Relaxed structures: Fm-3m BaF2(111) on Pna21 ZnGeN2(010)

5 cells of BaF2(111) on 3 of ZnGeN2(010), with [1-21] along [101]; the film is strained by +4.7% and −1.6% in the plane and −1.1% along its normal. The learned potential PET-MAD placed the film on the substrate, for up to three pairs of terminations. DFT then relaxed up to 6 Å on each side of the interface, with the rest of the substrate held and the rest of the film rigid, and the same atoms of each slab alone.

The interface (30 Ba, 60 F, 36 Ge, 72 N and 36 Zn atoms), relaxed in r2SCAN+rVV10:
234
Lattice="5.1819 5.4392 0 -10.3639 5.4392 0 0 0 53.76" pbc="T T F"
N -2.019 2.27 7.412
N -7.201 7.709 7.412
N -2.019 7.709 7.412
Zn -0.15 2.155 7.718
N -9.614 5.844 7.694
N -4.432 5.844 7.694
N 0.75 5.844 7.694
Zn -5.332 7.594 7.718
Zn -0.15 7.594 7.718
Ge -7.866 6.152 7.858
Ge -2.684 6.152 7.858
Ge 2.498 6.152 7.858
Zn -2.603 3.211 9.108
Zn 2.579 3.211 9.108
N -7.032 5.062 9.066
N -1.85 5.062 9.066
N 3.332 5.062 9.066
Zn -2.603 8.65 9.108
Ge -5.17 5.018 9.163
Ge 0.012 5.018 9.163
Ge -5.17 10.457 9.163
N -4.629 3.254 9.268
N 0.553 3.254 9.268
N -4.629 8.693 9.268
N -9.811 5.97 10.688
N -4.629 5.97 10.688
N 0.553 5.97 10.688
Ge -0.008 2.307 10.787
Zn -7.775 5.901 10.827
Zn -2.593 5.901 10.827
Zn 2.589 5.901 10.827
Ge -5.19 7.746 10.787
Ge -0.008 7.746 10.787
N -1.869 2.367 10.865
N -7.051 7.806 10.865
N -1.868 7.806 10.865
N -4.451 3.08 12.291
N 0.731 3.08 12.291
N -4.451 8.519 12.291
Ge -2.591 3.138 12.387
Ge 2.591 3.138 12.387
Zn -5.178 4.986 12.379
Zn 0.004 4.986 12.379
Ge -2.591 8.577 12.387
Zn -5.178 10.426 12.379
N -7.212 4.909 12.483
N -2.03 4.909 12.483
N 3.152 4.909 12.483
N -2.03 2.189 13.892
N -7.212 7.628 13.892
N -2.03 7.628 13.892
Zn 0.004 2.267 13.995
Ge -7.773 5.858 13.988
Ge -2.591 5.857 13.988
Ge 2.591 5.857 13.988
Zn -5.178 7.706 13.995
Zn 0.004 7.706 13.995
N -9.633 5.799 14.083
N -4.451 5.799 14.083
N 0.73 5.799 14.083
N -7.042 5.079 15.501
N -1.86 5.079 15.501
N 3.321 5.079 15.501
Zn -2.587 3.172 15.589
Zn 2.595 3.172 15.589
Ge -5.182 5.021 15.597
Ge 0 5.021 15.597
Zn -2.587 8.612 15.589
Ge -5.182 10.46 15.597
N -4.621 3.25 15.693
N 0.561 3.25 15.693
N -4.621 8.689 15.693
N -9.803 5.97 17.102
N -4.621 5.97 17.102
N 0.561 5.97 17.102
Ge 0 2.301 17.198
Zn -7.769 5.892 17.205
Zn -2.587 5.892 17.205
Zn 2.595 5.892 17.205
Ge -5.182 7.741 17.198
Ge 0 7.741 17.198
N -1.86 2.36 17.293
N -7.042 7.799 17.293
N -1.86 7.799 17.293
N -4.451 3.08 18.711
N 0.731 3.08 18.711
N -4.451 8.519 18.711
Ge -2.591 3.138 18.806
Ge 2.591 3.138 18.806
Zn -5.178 4.986 18.799
Zn 0.004 4.986 18.799
Ge -2.591 8.577 18.806
Zn -5.178 10.426 18.799
N -7.212 4.909 18.903
N -2.03 4.909 18.903
N 3.152 4.909 18.903
N -2.03 2.189 20.311
N -7.212 7.628 20.311
N -2.03 7.628 20.311
Zn 0.002 2.266 20.409
Ge -7.776 5.858 20.412
Ge -2.593 5.854 20.408
Ge 2.599 5.857 20.418
Zn -5.181 7.707 20.412
Zn 0.007 7.713 20.419
N -9.637 5.802 20.511
N -4.453 5.804 20.5
N 0.737 5.809 20.492
N -7.054 5.084 21.926
N -1.858 5.077 21.913
N 3.315 5.091 21.945
Zn -2.587 3.172 21.995
Zn 2.589 3.183 21.986
Ge -5.194 5.025 22.009
Ge 0.002 5.033 21.992
Zn -2.598 8.621 21.955
Ge -5.189 10.464 22.023
N -4.619 3.259 22.114
N 0.554 3.255 22.098
N -4.631 8.69 22.113
N -9.805 5.977 23.543
N -4.635 5.979 23.51
N 0.584 5.995 23.502
Ge -0.006 2.305 23.616
Zn -2.618 5.915 23.637
Ge -5.211 7.732 23.624
N -1.859 2.34 23.719
Zn -7.773 5.92 23.696
Zn 2.611 5.891 23.747
N -7.067 7.794 23.703
N -1.837 7.757 23.66
Ge 0.034 7.765 23.652
Zn -0.198 4.898 24.948
Ge -2.702 8.805 24.857
Ge 2.494 3.329 25.049
N 0.682 3.142 25.104
Ge -2.622 3.345 25.053
Zn -5.23 4.949 25.148
N -4.459 8.539 25.1
N -4.409 3.088 25.163
Zn -5.292 10.392 25.16
N -7.171 4.889 25.321
N -2.064 5.021 25.323
N 3.126 4.947 25.471
F -7.589 7.672 26.514
F -2.011 2.625 26.72
F -5.02 6.004 26.955
F -9.555 5.231 27.064
F -1.117 7.493 27.425
Ba 1.272 6.707 27.845
Ba 0.361 2.14 27.889
Ba -2.696 5.607 27.941
Ba -6.927 4.525 28.019
Ba -5.781 8.707 27.98
F -0.212 4.659 28.652
F -4.346 3.69 28.824
F 3.698 5.805 28.795
F -3.489 8.042 28.865
F -7.607 6.933 28.975
F 1.351 6.623 30.524
F 0.319 2.271 30.562
F -2.709 5.537 30.628
F -5.859 8.81 30.617
F -6.892 4.451 30.675
Ba -0.323 4.773 31.444
Ba 3.793 5.872 31.445
Ba -4.47 3.696 31.466
Ba -7.598 6.967 31.524
Ba -3.435 8.045 31.501
F -2.059 2.941 32.341
F 2.087 4.028 32.341
F -9.314 5.116 32.341
F -5.168 6.204 32.341
F -1.023 7.292 32.341
F -4.482 3.712 34.131
F -0.336 4.8 34.131
F 3.809 5.887 34.131
F -7.591 6.975 34.131
F -3.446 8.063 34.131
Ba -2.061 2.963 34.993
Ba 2.084 4.051 34.993
Ba -9.316 5.139 34.993
Ba -5.17 6.227 34.993
Ba -1.025 7.315 34.993
F 0.359 2.215 35.854
F -6.896 4.391 35.854
F -2.75 5.479 35.854
F 1.396 6.567 35.854
F -5.859 8.742 35.854
F -2.064 2.986 37.645
F 2.082 4.074 37.645
F -9.319 5.162 37.645
F -5.173 6.25 37.645
F -1.027 7.338 37.645
Ba 0.357 2.238 38.507
Ba -6.898 4.414 38.507
Ba -2.752 5.502 38.507
Ba 1.393 6.589 38.507
Ba -5.861 8.765 38.507
F -4.477 3.666 39.368
F -0.332 4.754 39.368
F 3.814 5.841 39.368
F -7.586 6.929 39.368
F -3.441 8.017 39.368
F 0.354 2.261 41.158
F -6.9 4.437 41.158
F -2.755 5.525 41.158
F 1.391 6.613 41.158
F -5.864 8.788 41.158
Ba -4.473 3.682 42.031
Ba -0.328 4.769 42.031
Ba 3.818 5.857 42.031
Ba -7.583 6.945 42.031
Ba -3.437 8.033 42.031
F -2.058 2.928 42.914
F 2.088 4.016 42.914
F -9.313 5.103 42.914
F -5.167 6.191 42.914
F -1.022 7.279 42.914
F -4.481 3.701 44.658
F -0.336 4.789 44.658
F 3.81 5.877 44.658
F -7.591 6.965 44.658
F -3.445 8.053 44.658
Ba -2.06 2.957 45.537
Ba 2.086 4.045 45.537
Ba -9.315 5.133 45.537
Ba -5.169 6.221 45.537
Ba -1.024 7.308 45.537
F 0.356 2.218 46.321
F -6.899 4.393 46.321
F -2.754 5.481 46.321
F 1.392 6.569 46.321
F -5.863 8.745 46.321

The strained slab of Fm-3m BaF2(111) alone (30 Ba and 60 F atoms), relaxed in r2SCAN+rVV10:
90
Lattice="5.1819 5.4392 0 -10.3639 5.4392 0 0 0 33.6" pbc="T T F"
F -2.07 2.985 7.232
F 2.075 4.071 7.235
F -9.327 5.162 7.233
F -5.179 6.249 7.233
F -1.034 7.337 7.229
Ba 0.344 2.246 8.015
Ba -6.909 4.426 8.014
Ba -2.763 5.515 8.014
Ba 1.379 6.602 8.014
Ba -5.876 8.778 8.015
F -4.488 3.676 8.892
F -0.343 4.766 8.893
F 3.804 5.85 8.893
F -7.598 6.94 8.893
F -3.448 8.027 8.892
F 0.345 2.274 10.636
F -6.91 4.45 10.636
F -2.765 5.538 10.636
F 1.381 6.626 10.636
F -5.874 8.8 10.635
Ba -4.491 3.695 11.519
Ba -0.345 4.783 11.519
Ba 3.8 5.871 11.52
Ba -7.6 6.958 11.52
Ba -3.455 8.046 11.519
F -2.067 2.939 12.391
F 2.078 4.027 12.391
F -9.322 5.115 12.391
F -5.176 6.203 12.391
F -1.031 7.291 12.391
F -4.49 3.711 14.182
F -0.345 4.798 14.182
F 3.801 5.886 14.182
F -7.599 6.974 14.182
F -3.454 8.062 14.182
Ba -2.07 2.962 15.044
Ba 2.076 4.05 15.044
Ba -9.324 5.138 15.044
Ba -5.179 6.226 15.044
Ba -1.033 7.314 15.044
F 0.351 2.214 15.905
F -6.904 4.39 15.905
F -2.758 5.478 15.905
F 1.387 6.566 15.905
F -5.867 8.741 15.905
F -2.072 2.985 17.695
F 2.074 4.073 17.695
F -9.327 5.161 17.695
F -5.181 6.249 17.695
F -1.036 7.337 17.695
Ba 0.349 2.237 18.557
Ba -6.906 4.413 18.557
Ba -2.76 5.5 18.557
Ba 1.385 6.588 18.557
Ba -5.87 8.764 18.557
F -4.486 3.665 19.418
F -0.34 4.753 19.418
F 3.806 5.84 19.418
F -7.595 6.928 19.418
F -3.449 8.016 19.418
F 0.346 2.26 21.209
F -6.908 4.436 21.209
F -2.763 5.524 21.209
F 1.383 6.611 21.209
F -5.872 8.787 21.209
Ba -4.482 3.68 22.082
Ba -0.336 4.768 22.082
Ba 3.809 5.856 22.082
Ba -7.591 6.944 22.082
Ba -3.445 8.032 22.082
F -2.066 2.926 22.965
F 2.079 4.014 22.965
F -9.321 5.102 22.965
F -5.175 6.19 22.965
F -1.03 7.278 22.965
F -4.49 3.7 24.709
F -0.344 4.788 24.709
F 3.802 5.876 24.709
F -7.599 6.964 24.709
F -3.453 8.052 24.709
Ba -2.068 2.956 25.588
Ba 2.077 4.044 25.588
Ba -9.323 5.132 25.588
Ba -5.177 6.22 25.588
Ba -1.032 7.307 25.588
F 0.347 2.217 26.371
F -6.907 4.392 26.371
F -2.762 5.48 26.371
F 1.384 6.568 26.371
F -5.871 8.744 26.371

The interface (30 Ba, 60 F, 36 Ge, 72 N and 36 Zn atoms), relaxed in r2SCAN+rVV10:
234
Lattice="5.1819 5.4392 0 -10.3639 5.4392 0 0 0 53.76" pbc="T T F"
N -4.477 3.039 7.385
N 0.705 3.039 7.385
N -4.477 8.478 7.385
N -7.203 4.91 7.638
N -2.021 4.91 7.638
N 3.161 4.91 7.638
Zn -5.297 4.74 7.704
Zn -0.115 4.74 7.704
Zn -5.297 10.179 7.704
Ge -2.808 3.295 7.794
Ge 2.374 3.295 7.794
Ge -2.808 8.734 7.794
N -2.013 2.18 9.009
N -7.195 7.619 9.009
N -2.013 7.619 9.009
Zn -0.003 2.222 9.065
Ge -7.784 5.865 9.114
Ge -2.602 5.865 9.114
Ge 2.58 5.865 9.114
Zn -5.185 7.662 9.065
Zn -0.003 7.662 9.065
N -9.641 5.786 9.22
N -4.459 5.786 9.22
N 0.723 5.786 9.22
N -7.049 5.092 10.643
N -1.867 5.092 10.643
N 3.314 5.092 10.643
N -4.631 3.241 10.823
Zn -2.597 3.19 10.771
N 0.551 3.241 10.823
Zn 2.585 3.19 10.771
Ge -5.187 5.018 10.75
Ge -0.005 5.018 10.75
Zn -2.597 8.63 10.771
N -4.631 8.68 10.823
Ge -5.187 10.457 10.75
N -9.803 5.97 12.242
N -4.621 5.97 12.242
N 0.561 5.97 12.242
Ge 0 2.301 12.338
Zn -7.769 5.892 12.346
Zn -2.587 5.892 12.346
Zn 2.595 5.892 12.346
Ge -5.182 7.741 12.338
Ge 0 7.741 12.338
N -1.86 2.36 12.434
N -7.042 7.799 12.434
N -1.86 7.799 12.434
N -4.451 3.08 13.851
Ge -2.591 3.138 13.947
N 0.731 3.08 13.851
Ge 2.591 3.138 13.947
Zn -5.178 4.986 13.939
Zn 0.004 4.986 13.939
N -4.451 8.519 13.851
Ge -2.591 8.577 13.947
Zn -5.178 10.426 13.939
N -7.212 4.909 14.043
N -2.03 4.909 14.043
N 3.152 4.909 14.043
N -2.03 2.189 15.452
Ge -7.773 5.858 15.548
Ge -2.591 5.857 15.548
Ge 2.591 5.857 15.548
N -7.212 7.628 15.452
N -2.03 7.628 15.452
Zn 0.004 2.267 15.556
N -9.633 5.799 15.643
N -4.451 5.799 15.643
N 0.73 5.799 15.643
Zn -5.178 7.706 15.556
Zn 0.004 7.706 15.556
Zn -2.587 3.172 17.149
Zn 2.595 3.172 17.149
N -7.042 5.079 17.061
N -1.86 5.079 17.061
N 3.321 5.079 17.061
Zn -2.587 8.612 17.149
Ge -5.182 5.021 17.157
Ge 0 5.021 17.157
Ge -5.182 10.46 17.157
N -4.621 3.25 17.253
N 0.561 3.25 17.253
N -4.621 8.689 17.253
N -9.803 5.97 18.662
N -4.621 5.97 18.662
N 0.561 5.97 18.662
Ge 0 2.301 18.758
Zn -7.769 5.892 18.765
Zn -2.587 5.892 18.765
Zn 2.595 5.892 18.765
Ge -5.182 7.741 18.758
Ge 0 7.741 18.758
N -1.86 2.36 18.853
N -7.042 7.799 18.853
N -1.86 7.799 18.853
N -4.451 3.08 20.271
N 0.731 3.08 20.271
N -4.451 8.519 20.271
Ge -2.587 3.133 20.374
Ge 2.592 3.135 20.372
N -7.211 4.902 20.447
Zn -5.176 4.987 20.36
Zn 0.001 4.979 20.355
Ge -2.592 8.571 20.37
Zn -5.183 10.422 20.361
N -2.034 4.907 20.461
N 3.151 4.905 20.467
N -2.035 2.186 21.876
Zn 0 2.243 21.949
Ge -7.781 5.853 21.936
N -7.218 7.628 21.877
N -2.036 7.636 21.884
Zn -0.003 7.678 21.911
Ge -2.595 5.859 21.964
Ge 2.588 5.854 21.971
Zn -5.184 7.704 21.965
N -9.642 5.772 22.073
N -4.455 5.808 22.056
N 0.724 5.787 22.053
N -7.036 5.073 23.452
N -1.87 5.07 23.473
N 3.305 5.092 23.511
Zn -2.562 3.175 23.646
N 0.589 3.247 23.646
Zn 2.601 3.211 23.637
N -4.592 3.284 23.631
Ge -5.177 5.042 23.586
Ge -0.015 4.991 23.571
Zn -2.63 8.643 23.642
Ge -5.199 10.443 23.615
N -4.626 8.681 23.716
Ge -0.268 7.62 24.783
Zn -7.87 6.173 24.874
Ge -0.101 2.194 24.995
N 0.51 6.008 25.032
N -9.774 5.93 25.093
N -4.613 5.938 25.098
Zn -2.621 5.961 25.135
Zn 2.457 6.14 25.08
Ge -5.326 7.62 25.059
N -1.835 2.391 25.298
N -7.069 7.836 25.329
N -1.919 7.816 25.324
F 0.704 2.858 26.53
F -4.787 8.152 26.792
F -2.133 5.053 26.971
F 2.227 5.903 27.312
F -6.057 3.719 27.823
Ba 2.879 3.521 27.887
Ba -8.415 4.425 27.933
Ba -1.421 2.447 28.046
Ba -4.446 5.575 28.027
Ba -0.289 6.635 28.007
F -6.917 6.485 28.739
F 4.732 5.322 28.758
F -3.677 3.131 28.918
F 0.403 4.193 28.923
F -2.801 7.419 28.901
F 2.879 3.437 30.581
F -8.531 4.515 30.572
F -0.275 6.672 30.639
F -1.306 2.322 30.701
F -4.444 5.61 30.671
Ba -3.738 3.088 31.528
Ba 0.436 4.174 31.518
Ba 4.582 5.27 31.469
Ba -6.842 6.369 31.48
Ba -2.684 7.441 31.511
F 1.112 1.671 32.365
F -6.143 3.847 32.365
F -1.998 4.935 32.365
F 2.148 6.023 32.365
F -5.107 8.198 32.365
F -3.72 3.076 34.156
F 0.425 4.164 34.156
F 4.571 5.252 34.156
F -6.829 6.339 34.156
F -2.684 7.427 34.156
Ba 1.114 1.649 35.018
Ba -6.141 3.824 35.018
Ba -1.995 4.912 35.018
Ba 2.15 6 35.018
Ba -5.105 8.176 35.018
F -1.307 2.397 35.879
F 2.839 3.484 35.879
F -8.561 4.572 35.879
F -4.416 5.66 35.879
F -0.27 6.748 35.879
F 1.116 1.625 37.669
F -6.138 3.801 37.669
F -1.993 4.889 37.669
F 2.153 5.977 37.669
F -5.102 8.152 37.669
Ba -1.304 2.374 38.531
Ba 2.841 3.462 38.531
Ba -8.559 4.55 38.531
Ba -4.414 5.637 38.531
Ba -0.268 6.725 38.531
F -3.725 3.122 39.392
F 0.421 4.21 39.392
F 4.566 5.297 39.392
F -6.834 6.385 39.392
F -2.689 7.473 39.392
F -1.302 2.351 41.183
F 2.844 3.438 41.183
F -8.557 4.526 41.183
F -4.411 5.614 41.183
F -0.265 6.702 41.183
Ba -3.729 3.106 42.056
Ba 0.417 4.194 42.056
Ba 4.562 5.282 42.056
Ba -6.838 6.37 42.056
Ba -2.692 7.457 42.056
F 1.111 1.684 42.939
F -6.144 3.86 42.939
F -1.999 4.948 42.939
F 2.147 6.036 42.939
F -5.108 8.211 42.939
F -3.721 3.086 44.683
F 0.425 4.174 44.683
F 4.57 5.262 44.683
F -6.83 6.35 44.683
F -2.684 7.438 44.683
Ba 1.113 1.655 45.562
Ba -6.142 3.83 45.562
Ba -1.997 4.918 45.562
Ba 2.149 6.006 45.562
Ba -5.106 8.182 45.562
F -1.303 2.394 46.345
F 2.843 3.482 46.345
F -8.558 4.57 46.345
F -4.412 5.658 46.345
F -0.266 6.745 46.345
